Relaxed structures: Fm-3m NbN(100) on P-4m2 InGaP2(112) [zincblende (110)]

9 cells of NbN(100) on 2 of InGaP2(112), with [02-1] along [20-1]; the film is strained by +4.9% and −1.3% in the plane and −0.4% along its normal. The learned potential PET-MAD placed the film on the substrate, for up to three pairs of terminations. DFT then relaxed up to 6 Å on each side of the interface, with the rest of the substrate held and the rest of the film rigid, and the same atoms of each slab alone.

The strained slab of Fm-3m NbN(100) alone (54 N and 54 Nb atoms), relaxed in r2SCAN+rVV10:
108
Lattice="5.6352 8.0219 0 -5.6352 8.0219 0 0 0 25.6" pbc="T T F"
N -2.996 7.458 7.144
N -0.374 9.165 7.11
N 2.096 11.091 7.097
N -1.019 4.818 7.166
N 1.458 6.607 7.302
N 3.95 8.323 7.321
N -2.254 11.737 7.282
N 0.839 2.054 7.353
N 0.212 13.598 7.357
Nb -1.472 2.708 7.497
Nb 1.176 4.385 7.544
Nb -3.222 5.312 7.488
Nb 3.56 5.895 7.539
Nb -0.803 7.036 7.484
Nb 1.825 8.869 7.504
Nb -2.538 9.544 7.499
Nb 0.002 11.289 7.479
Nb -5.224 7.967 7.552
Nb -2.793 7.302 9.424
Nb -0.415 9.095 9.425
Nb 2.144 10.856 9.387
Nb -0.981 4.669 9.457
N -3.241 5.103 9.539
Nb 1.463 6.364 9.488
Nb 4.141 8.327 9.526
N -0.033 11.263 9.541
Nb -2.155 11.91 9.52
Nb 0.794 1.872 9.551
N -1.326 2.492 9.611
N 1.21 4.125 9.604
N 3.647 6.155 9.616
N -0.65 6.864 9.582
N -4.997 7.643 9.592
N 1.832 8.637 9.564
N -2.595 9.624 9.552
Nb 0.113 13.47 9.574
N -0.462 9.266 11.645
N 2.088 11.03 11.605
N 0.757 2.183 11.727
N -1.07 4.813 11.678
N 1.383 6.662 11.68
N -2.906 7.338 11.652
Nb -5.041 7.955 11.75
N 3.98 8.282 11.735
N -2.283 11.78 11.729
N 0.12 13.744 11.733
Nb 1.158 4.431 11.784
Nb -3.344 5.184 11.791
Nb 3.475 6.06 11.809
Nb -0.741 7.103 11.832
Nb 1.737 8.874 11.818
Nb -2.76 9.547 11.782
Nb -0.041 11.491 11.765
Nb -1.423 2.656 11.85
Nb 0.958 1.831 13.893
N -1.234 2.276 13.893
N 1.271 4.059 13.893
Nb -0.921 4.505 13.893
N -3.112 4.95 13.893
N 3.775 5.842 13.893
Nb 1.584 6.287 13.893
N -0.608 6.733 13.893
Nb -2.799 7.179 13.893
N -4.991 7.625 13.893
Nb 4.088 8.07 13.893
N 1.897 8.516 13.893
Nb -0.295 8.961 13.893
N -2.486 9.407 13.893
Nb 2.21 10.744 13.893
N 0.018 11.19 13.893
Nb -2.173 11.635 13.893
Nb 0.331 13.418 13.893
N 0.959 1.839 16.047
N -0.92 4.513 16.047
N 1.585 6.295 16.047
N -2.798 7.187 16.047
N 4.089 8.078 16.047
N -0.294 8.969 16.047
N 2.211 10.752 16.047
N -2.172 11.643 16.047
N 0.332 13.426 16.047
Nb -1.232 2.284 16.21
Nb 1.273 4.066 16.21
Nb -3.11 4.958 16.21
Nb 3.777 5.849 16.21
Nb -0.606 6.74 16.21
Nb -4.989 7.632 16.21
Nb 1.899 8.523 16.21
Nb -2.484 9.414 16.21
Nb 0.021 11.197 16.21
Nb 0.965 1.839 18.13
Nb -0.913 4.513 18.13
Nb 1.592 6.295 18.13
Nb -2.791 7.186 18.13
Nb 4.096 8.078 18.13
Nb -0.287 8.969 18.13
Nb 2.218 10.752 18.13
Nb -2.165 11.643 18.13
Nb 0.339 13.426 18.13
N -1.225 2.284 18.392
N 1.28 4.067 18.392
N -3.103 4.958 18.392
N 3.784 5.85 18.392
N -0.599 6.741 18.392
N -4.982 7.632 18.392
N 1.906 8.524 18.392
N -2.477 9.415 18.392
N 0.027 11.198 18.392
